Relaxed structures from a DFT study of interstitial Ar in Ta2O5 (C2/c)

They can include metastable forms and reference structures, such as a clean host or a free molecule. Learned potentials proposed many of the starting structures, and made any amorphous part.

A periodic cell (ArO50Ta20, charge -1, net moment 1 μB), relaxed in HSE06:
71
Lattice="6.4114 -7.3006 0.0282 -7.7548 -2.4335 5.341 -5.068 -7.3006 -5.3974" pbc="T T T"
Ta -0.807 -13.47 -4.164
O -5.401 -6.716 -4.051
Ar 0.976 -10.948 -4.026
Ta -3.599 -10.95 -3.95
Ta -3.584 -6.131 -3.928
O -1.811 -14.985 -3.402
O -1.774 -10.059 -3.386
O -4.302 -9.446 -2.895
O -0.841 -12.462 -2.612
O -7.177 -10.003 -2.546
O -0.777 -7.555 -2.539
O -4.049 -4.833 -2.538
O -3.291 -11.817 -2.029
O 3.13 -9.42 -2.04
O -3.19 -7.047 -2.005
Ta -1.427 -10.959 -1.463
Ta -7.868 -8.469 -1.5
O -6.111 -12.746 -1.362
O 0.38 -10.315 -1.376
O -6.07 -7.815 -1.373
Ta -1.429 -6.047 -1.44
Ta -4.303 -13.372 -1.279
Ta -4.293 -8.499 -1.318
O 0.353 -5.388 -1.35
Ta 2.128 -6.063 -1.212
Ta 2.175 -10.928 -1.144
O -2.453 -14.204 -0.743
O -8.845 -11.834 -0.715
O -2.398 -9.383 -0.726
O 3.877 -7.122 -0.659
O -2.384 -4.523 -0.604
O -8.087 -14.621 -0.229
O -4.807 -10.009 -0.219
O -4.896 -14.867 -0.114
O 1.407 -7.591 -0.143
O -4.972 -5.11 -0.101
O 1.481 -2.732 -0.141
O -1.443 -11.893 0.113
O -8.037 -9.332 0.079
O -1.405 -7.029 0.107
O -1.415 -2.2 0.15
O -10.394 -10.108 0.64
O -3.95 -7.646 0.627
O -3.959 -12.498 0.65
O 2.408 -5.24 0.707
O -3.913 -2.772 0.684
O -6.709 -11.048 1.221
Ta -8.578 -10.869 1.205
Ta -2.08 -8.541 1.168
Ta -8.55 -6.093 1.182
O -0.331 -9.272 1.329
O -6.776 -6.804 1.263
Ta -2.067 -3.679 1.294
Ta -4.862 -10.86 1.409
Ta 1.417 -8.533 1.43
Ta -5.009 -6.157 1.389
O -0.309 -4.37 1.387
O -9.477 -7.656 1.939
O -3.066 -10.068 1.998
O -3.15 -5.208 1.977
O -5.49 -9.364 2.539
O -5.648 -4.622 2.519
O 0.77 -7.064 2.563
O -2.115 -7.538 2.695
O -8.544 -5.159 2.767
O -4.692 -6.93 3.288
O -4.64 -2.114 3.324
Ta -2.833 -6.088 3.823
Ta -2.767 -10.99 3.946
O -1.001 -10.289 4.041
Ta -5.626 -3.667 4.063

A periodic cell (ArO50Ta20, charge +4), relaxed in DD-RSH-CAM:
71
Lattice="6.4114 -7.3006 0.0282 -7.7548 -2.4335 5.341 -5.068 -7.3006 -5.3974" pbc="T T T"
Ta -0.701 -13.162 -4.224
O 1.016 -13.949 -4.064
Ta -3.675 -10.947 -3.94
Ta -0.92 -8.691 -3.92
Ta -3.614 -6.027 -3.881
O -1.73 -14.881 -3.489
O -1.802 -10.16 -3.279
O 2.124 -11.866 -2.775
O -4.278 -9.466 -2.809
O -0.836 -12.484 -2.507
O -7.423 -10.107 -2.411
O -0.839 -7.673 -2.436
O -3.318 -11.81 -2.024
O -3.309 -6.965 -2.006
O 3.092 -9.366 -1.935
Ta -7.993 -8.136 -1.797
O -6.16 -7.9 -1.451
O -6.042 -12.797 -1.443
Ta -1.512 -11.045 -1.36
O 0.247 -10.259 -1.365
Ta -1.463 -6.132 -1.398
Ta -4.355 -8.503 -1.255
O 0.293 -5.413 -1.342
Ta -4.301 -13.375 -1.237
Ta 1.997 -10.875 -1.238
O -7.368 -10.743 -1.224
Ta 2.083 -6.016 -1.212
O -8.554 -11.502 -0.855
O -2.504 -9.407 -0.667
O -2.404 -14.18 -0.649
O 3.954 -6.854 -0.619
O -2.459 -4.514 -0.639
O -4.866 -14.865 -0.104
O -4.956 -9.969 -0.085
O 1.426 -7.527 -0.118
O -4.942 -5.055 -0.108
O 1.74 -2.582 -0.038
O -7.927 -14.099 0.12
O -1.517 -11.845 0.249
O -1.518 -7.015 0.188
O -1.528 -2.07 0.229
O -3.979 -12.491 0.71
O -10.173 -10.006 0.662
Ar -7.456 -8.903 0.726
O -4.011 -7.605 0.673
O 2.42 -5.156 0.7
O -3.993 -2.73 0.684
Ta -2.176 -3.693 1.045
Ta -2.216 -8.595 1.161
O -6.818 -11.539 1.333
O -0.414 -9.211 1.296
O -0.391 -4.24 1.301
Ta 1.307 -8.513 1.385
O -6.776 -6.553 1.42
Ta -8.607 -5.986 1.379
Ta -5.006 -10.952 1.467
Ta -4.997 -6.013 1.452
O -3.084 -5.195 2.027
O -3.161 -10.079 2.051
O -9.545 -7.6 2.068
O -5.595 -9.456 2.611
O 0.88 -7.048 2.598
O -5.538 -4.491 2.62
O -2.105 -7.693 2.835
O -8.581 -5.085 2.932
O -4.622 -6.908 3.352
O -4.608 -1.961 3.396
Ta -2.711 -6.218 3.726
Ta -2.855 -10.859 3.999
O -1.046 -10.229 4.085
Ta -5.69 -3.493 4.123

A periodic cell (ArO50Ta20, charge +3, net moment 1 μB), relaxed in DD-RSH-CAM:
71
Lattice="6.4114 -7.3006 0.0282 -7.7548 -2.4335 5.341 -5.068 -7.3006 -5.3974" pbc="T T T"
Ta -0.724 -13.203 -4.164
O 0.998 -14.002 -4.033
Ta -0.913 -8.805 -4.015
Ta -3.737 -10.979 -3.923
Ta -3.636 -6.068 -3.886
O -1.784 -14.828 -3.428
O -1.847 -10.195 -3.29
O 2.097 -11.892 -2.791
O -7.058 -9.794 -2.813
O -4.307 -9.51 -2.751
O -0.833 -12.457 -2.49
O -0.85 -7.712 -2.495
O -3.334 -11.841 -1.982
O 3.08 -9.384 -1.955
O -3.314 -6.981 -2.018
Ta -7.932 -8.169 -1.729
O -7.147 -10.201 -1.603
Ta -1.415 -6.22 -1.48
O -6.085 -12.703 -1.367
O 0.226 -10.258 -1.367
O -6.113 -7.817 -1.375
O 0.316 -5.439 -1.366
Ta -1.552 -11.01 -1.332
Ta 1.978 -10.874 -1.273
Ta -4.346 -13.389 -1.227
Ta -4.318 -8.503 -1.219
Ta 2.113 -6.019 -1.196
O -2.466 -4.562 -0.76
O -2.425 -14.199 -0.649
O -8.843 -11.748 -0.619
O -2.504 -9.391 -0.637
O 3.961 -6.877 -0.604
O -4.899 -14.871 -0.095
O -4.956 -9.959 -0.051
O 1.441 -7.526 -0.078
O -4.936 -5.047 -0.098
O 1.487 -2.616 -0.01
O -7.879 -14.171 0.146
O -1.5 -2.144 0.135
O -1.513 -11.858 0.246
O -1.515 -7.009 0.162
O -3.976 -2.749 0.646
O -3.979 -12.499 0.717
O -10.212 -10.028 0.686
O -4.002 -7.584 0.699
O 2.424 -5.149 0.709
Ar -7.459 -8.949 0.75
Ta -2.175 -3.795 0.907
O -6.798 -11.577 1.337
O -0.392 -9.171 1.346
Ta -2.187 -8.501 1.265
O -0.419 -4.354 1.301
Ta 1.358 -8.53 1.418
O -6.776 -6.574 1.401
Ta -8.616 -6.008 1.359
Ta -4.989 -10.958 1.493
Ta -5.004 -6.015 1.454
O -9.547 -7.625 2.039
O -3.139 -10.051 2.066
O -3.113 -5.091 2.06
O -5.587 -9.467 2.628
O 0.813 -7.082 2.637
O -5.566 -4.52 2.633
O -2.165 -7.53 2.834
O -8.581 -5.074 2.889
O -4.635 -6.899 3.373
O -4.489 -2.046 3.382
Ta -2.792 -6.034 3.873
Ta -2.785 -10.836 3.99
O -0.995 -10.226 4.109
Ta -5.622 -3.58 4.178

A periodic cell (ArO50Ta20, charge +2), relaxed in DD-RSH-CAM:
71
Lattice="6.4114 -7.3006 0.0282 -7.7548 -2.4335 5.341 -5.068 -7.3006 -5.3974" pbc="T T T"
Ta -0.741 -13.314 -4.155
O -5.38 -6.712 -4.083
Ta -3.6 -6.142 -3.924
Ta -3.563 -11.152 -3.56
O -1.735 -14.84 -3.407
O -1.827 -10.111 -3.406
O 2.195 -11.885 -2.865
O -4.254 -9.47 -2.906
O -7.176 -9.845 -2.681
O -0.818 -7.568 -2.678
O -0.735 -12.351 -2.597
O 3.195 -9.35 -2.064
O -3.238 -6.975 -2.098
O -3.195 -11.866 -1.902
Ta -7.73 -8.4 -1.494
Ta -1.382 -6.06 -1.51
O 0.4 -5.46 -1.497
Ta -1.266 -10.892 -1.398
O -5.964 -7.795 -1.36
Ta 2.212 -6.059 -1.357
Ta 2.251 -10.922 -1.312
O 0.465 -10.207 -1.341
Ta -4.21 -8.527 -1.278
Ta -4.312 -13.504 -1.189
O -6.068 -12.78 -1.143
O -8.951 -11.804 -0.793
O -2.394 -4.494 -0.754
O -2.392 -14.229 -0.695
O -2.378 -9.378 -0.732
O 4.003 -6.904 -0.712
Ar 1.176 -3.046 -0.669
O -4.865 -15.006 -0.205
O -4.872 -10.009 -0.203
O 1.526 -7.507 -0.22
O -4.869 -5.077 -0.212
O -7.932 -14.287 0.028
O -7.905 -9.481 -0.024
O -1.414 -7.02 0.036
O -1.405 -2.113 0.04
O -1.377 -11.866 0.116
O -10.41 -10.163 0.531
O -3.91 -12.519 0.641
O -3.892 -7.597 0.585
O -3.854 -2.713 0.638
O 2.445 -5.154 0.698
O -0.214 -4.358 0.817
Ta -8.532 -10.969 1.135
Ta -2.055 -8.48 1.203
Ta -8.476 -6.074 1.197
Ta -2.097 -3.56 1.204
O -6.733 -11.576 1.266
O -0.254 -9.098 1.312
Ta 1.516 -8.398 1.343
O -6.674 -6.677 1.295
Ta -4.896 -6.015 1.342
Ta -4.935 -10.969 1.364
O -3.06 -10.02 1.945
O -9.501 -7.628 1.918
O -3.07 -5.128 1.95
O -0.437 -4.544 2.223
O -5.49 -4.455 2.449
O -5.537 -9.448 2.454
O 0.854 -6.96 2.535
O -2.088 -7.485 2.742
O -8.514 -5.082 2.726
O -4.541 -1.913 3.238
O -4.59 -6.919 3.264
Ta -2.725 -10.859 3.858
Ta -2.759 -6.039 3.867
Ta -5.459 -3.347 3.907
O -0.916 -10.246 3.953

A periodic cell (ArO50Ta20, charge +1, net moment 1 μB), relaxed in DD-RSH-CAM:
71
Lattice="6.4114 -7.3006 0.0282 -7.7548 -2.4335 5.341 -5.068 -7.3006 -5.3974" pbc="T T T"
Ta -0.799 -13.443 -4.165
O 1.018 -14.015 -4.09
Ta -3.571 -10.941 -3.98
Ta -3.568 -6.195 -4.015
Ar 1.291 -11.072 -3.857
O -1.806 -14.947 -3.4
O -1.735 -10.063 -3.4
O -4.243 -9.46 -2.872
O -0.819 -12.435 -2.637
O -7.199 -9.987 -2.597
O -0.814 -7.514 -2.592
O -4.196 -5.075 -2.383
O -3.272 -11.82 -2.034
O 3.1 -9.463 -2.042
O -3.229 -7.01 -2.045
Ta -1.447 -10.959 -1.455
Ta -7.862 -8.481 -1.512
O -6.068 -7.849 -1.402
Ta -1.438 -6.045 -1.447
O 0.339 -5.411 -1.354
Ta -4.279 -13.346 -1.274
O -6.093 -12.768 -1.32
O 0.37 -10.314 -1.343
Ta -4.293 -8.509 -1.315
Ta 2.12 -6.077 -1.228
Ta 2.14 -10.845 -1.02
O -2.45 -14.211 -0.742
O -8.856 -11.817 -0.737
O -2.41 -9.402 -0.722
O 3.924 -7.05 -0.671
O -2.43 -4.519 -0.622
O -4.841 -14.91 -0.158
O -4.854 -9.994 -0.201
O -8.046 -14.47 -0.107
O 1.441 -7.581 -0.132
O 1.495 -2.721 -0.146
O -4.967 -5.077 -0.043
O -1.46 -11.906 0.093
O -8.027 -9.359 0.054
O -1.446 -7.032 0.086
O -1.462 -2.203 0.109
O -3.952 -12.481 0.625
O -10.41 -10.122 0.616
O -3.953 -7.64 0.609
O 2.431 -5.236 0.684
O -3.954 -2.755 0.674
O -6.732 -11.195 1.218
Ta -8.558 -10.885 1.193
Ta -2.103 -8.514 1.185
Ta -8.546 -6.098 1.18
O -0.34 -9.202 1.33
O -6.778 -6.789 1.271
Ta -2.042 -3.69 1.275
Ta -4.872 -10.862 1.401
Ta -5.002 -6.164 1.407
O -0.289 -4.333 1.384
Ta 1.393 -8.463 1.467
O -9.58 -7.613 1.948
O -3.103 -10.061 1.991
O -3.124 -5.193 1.991
O -5.536 -9.419 2.546
O -5.642 -4.645 2.521
O 0.77 -7.01 2.556
O -2.139 -7.538 2.717
O -8.564 -5.133 2.733
O -4.662 -6.959 3.293
O -4.644 -2.105 3.299
Ta -2.821 -6.073 3.84
Ta -2.76 -10.976 3.928
O -0.998 -10.317 4.029
Ta -5.613 -3.677 4.03

A periodic cell (ArO50Ta20), relaxed in DD-RSH-CAM:
71
Lattice="6.4114 -7.3006 0.0282 -7.7548 -2.4335 5.341 -5.068 -7.3006 -5.3974" pbc="T T T"
Ta -0.802 -13.46 -4.16
O -5.396 -6.703 -4.051
Ta -3.591 -10.946 -3.957
Ar 0.983 -10.924 -4.025
Ta -3.586 -6.124 -3.939
O -1.799 -14.964 -3.403
O -1.766 -10.056 -3.38
O -4.274 -9.465 -2.866
O -0.848 -12.453 -2.631
O -7.202 -9.993 -2.575
O -0.803 -7.551 -2.554
O -4.045 -4.833 -2.546
O -3.291 -11.828 -2.029
O 3.125 -9.43 -2.042
O -3.211 -7.05 -2.025
Ta -1.427 -10.954 -1.456
Ta -7.871 -8.48 -1.504
O -6.101 -12.774 -1.369
O 0.376 -10.343 -1.359
O -6.072 -7.858 -1.381
Ta -1.433 -6.059 -1.436
O 0.348 -5.423 -1.35
Ta -4.29 -13.364 -1.287
Ta -4.287 -8.509 -1.31
Ta 2.127 -6.067 -1.212
Ta 2.175 -10.945 -1.145
O -2.461 -14.214 -0.74
O -8.848 -11.841 -0.711
O -2.389 -9.398 -0.721
O 3.901 -7.112 -0.642
O -2.394 -4.532 -0.602
O -8.09 -14.607 -0.219
O -4.79 -10.006 -0.196
O -4.886 -14.863 -0.098
O 1.429 -7.577 -0.124
O -4.948 -5.109 -0.084
O 1.494 -2.721 -0.128
O -1.464 -11.907 0.092
O -8.055 -9.341 0.06
O -1.429 -7.038 0.098
O -1.433 -2.209 0.123
O -3.963 -12.496 0.644
O -10.395 -10.093 0.64
O -3.95 -7.64 0.623
O 2.422 -5.235 0.701
O -3.928 -2.768 0.668
O -6.715 -11.024 1.223
Ta -8.581 -10.868 1.205
Ta -2.094 -8.531 1.179
Ta -8.556 -6.098 1.181
O -0.332 -9.224 1.323
O -6.776 -6.774 1.259
Ta -2.07 -3.675 1.279
Ta -4.865 -10.863 1.416
Ta 1.422 -8.531 1.43
Ta -5.006 -6.151 1.401
O -0.307 -4.33 1.387
O -9.489 -7.656 1.949
O -3.078 -10.063 2.001
O -3.134 -5.201 1.996
O -5.634 -4.631 2.534
O -5.479 -9.384 2.565
O 0.792 -7.066 2.579
O -2.128 -7.536 2.696
O -8.557 -5.149 2.742
O -4.68 -6.939 3.284
O -4.641 -2.119 3.31
Ta -2.831 -6.09 3.827
Ta -2.773 -10.992 3.936
O -1.001 -10.318 4.038
Ta -5.622 -3.669 4.06

A periodic cell (ArO50Ta20, charge -1, net moment 1 μB), relaxed in DD-RSH-CAM:
71
Lattice="6.4114 -7.3006 0.0282 -7.7548 -2.4335 5.341 -5.068 -7.3006 -5.3974" pbc="T T T"
Ta -0.806 -13.463 -4.168
O 1.012 -13.985 -4.024
Ar 0.978 -10.947 -4.027
Ta -3.596 -10.947 -3.943
Ta -3.581 -6.128 -3.923
O -1.812 -14.973 -3.395
O -1.774 -10.05 -3.378
O -4.287 -9.457 -2.874
O -0.854 -12.452 -2.628
O -7.192 -9.994 -2.571
O -0.795 -7.547 -2.559
O -4.045 -4.831 -2.537
O -3.291 -11.827 -2.035
O 3.128 -9.426 -2.043
O -3.195 -7.052 -2.011
Ta -1.43 -10.964 -1.47
Ta -7.869 -8.475 -1.509
O -6.109 -12.78 -1.366
O 0.379 -10.347 -1.373
O -6.07 -7.85 -1.372
Ta -1.434 -6.055 -1.447
Ta -4.298 -13.378 -1.271
Ta -4.289 -8.505 -1.31
O 0.352 -5.425 -1.35
Ta 2.131 -6.067 -1.206
Ta 2.175 -10.935 -1.144
O -2.451 -14.215 -0.735
O -8.843 -11.842 -0.71
O -2.399 -9.392 -0.718
O 3.882 -7.122 -0.652
O -2.387 -4.532 -0.601
O -8.09 -14.616 -0.231
O -4.797 -10 -0.197
O -4.881 -14.858 -0.098
O 1.423 -7.58 -0.122
O -4.953 -5.102 -0.084
O 1.496 -2.723 -0.122
O -1.458 -11.902 0.095
O -8.042 -9.347 0.057
O -1.423 -7.039 0.09
O -1.431 -2.208 0.128
O -3.959 -12.489 0.643
O -10.388 -10.099 0.635
O -3.954 -7.636 0.621
O 2.41 -5.23 0.699
O -3.915 -2.764 0.672
O -6.711 -11.046 1.228
Ta -8.577 -10.865 1.197
Ta -2.087 -8.537 1.164
Ta -8.552 -6.088 1.177
O -0.332 -9.235 1.33
O -6.773 -6.77 1.265
Ta -2.072 -3.675 1.281
Ta -4.866 -10.858 1.416
Ta 1.423 -8.528 1.437
Ta -5.004 -6.148 1.399
O -0.311 -4.336 1.384
O -9.476 -7.646 1.946
O -3.072 -10.06 2.001
O -3.146 -5.199 1.987
O -5.632 -4.629 2.539
O -5.482 -9.379 2.56
O 0.786 -7.072 2.58
O -2.134 -7.532 2.681
O -8.56 -5.147 2.748
O -4.688 -6.939 3.281
O -4.64 -2.122 3.316
Ta -2.833 -6.093 3.82
Ta -2.773 -10.991 3.937
O -1.001 -10.322 4.039
Ta -5.622 -3.671 4.072

A periodic cell (ArO50Ta20, charge +2), relaxed in HSE06:
71
Lattice="6.4114 -7.3006 0.0282 -7.7548 -2.4335 5.341 -5.068 -7.3006 -5.3974" pbc="T T T"
O 0.994 -14.024 -4.27
Ta -0.755 -13.264 -4.203
Ta -3.759 -11.074 -3.941
Ta -0.95 -8.828 -3.935
Ta -3.658 -6.136 -3.901
O -1.879 -10.267 -3.273
O 2.071 -11.974 -2.761
O -4.321 -9.615 -2.764
O -0.849 -12.506 -2.521
O -7.209 -10.011 -2.497
O -0.91 -7.718 -2.465
O -5.979 -7.589 -2.245
O -3.335 -11.921 -1.982
O -3.343 -7.03 -1.971
O 3.069 -9.441 -1.932
Ta -7.916 -8.317 -1.863
Ta -1.513 -6.147 -1.365
O -6.095 -12.725 -1.34
Ta -1.512 -11.063 -1.332
O 0.254 -10.339 -1.315
O 0.262 -5.459 -1.318
Ta -4.327 -13.454 -1.245
Ta 2.053 -10.982 -1.209
Ta -4.317 -8.607 -1.235
Ta 2.061 -6.086 -1.235
O -6.196 -7.786 -0.832
O -2.438 -14.308 -0.697
O -2.554 -9.45 -0.668
O -8.825 -11.734 -0.628
O 3.908 -6.94 -0.648
O -2.519 -4.567 -0.619
O -4.907 -14.926 -0.102
O -5.01 -10.073 -0.082
O 1.363 -7.61 -0.139
O -5.011 -5.156 -0.082
O 1.475 -2.697 -0.029
O -7.94 -14.188 0.166
O -1.51 -11.95 0.242
O -1.525 -7.082 0.202
O -1.52 -2.149 0.197
Ar -7.594 -9.141 0.631
O -4.001 -12.576 0.721
O -10.292 -10.107 0.715
O -4.012 -7.681 0.737
O 2.391 -5.251 0.702
O -4.031 -2.797 0.71
O -0.464 -9.292 1.337
Ta -2.243 -8.551 1.322
Ta -8.62 -6.111 1.342
O -0.454 -4.411 1.332
Ta -2.198 -3.641 1.258
O -6.835 -11.679 1.386
Ta 1.261 -8.581 1.386
Ta -5.028 -11.051 1.48
O -6.812 -6.729 1.484
Ta -5.031 -6.114 1.475
O 3.192 -7.609 1.886
O -9.579 -7.689 2.043
O -3.191 -10.127 2.058
O -3.174 -5.2 2.062
O -5.659 -9.513 2.572
O 0.72 -7.108 2.58
O -5.608 -4.59 2.628
O -2.177 -7.593 2.887
O -8.611 -5.162 2.887
O -4.664 -6.962 3.406
O -4.586 -2.054 3.376
Ta -2.806 -6.02 3.9
Ta -2.814 -10.922 3.989
O -1.02 -10.293 4.064
Ta -5.638 -3.627 4.168
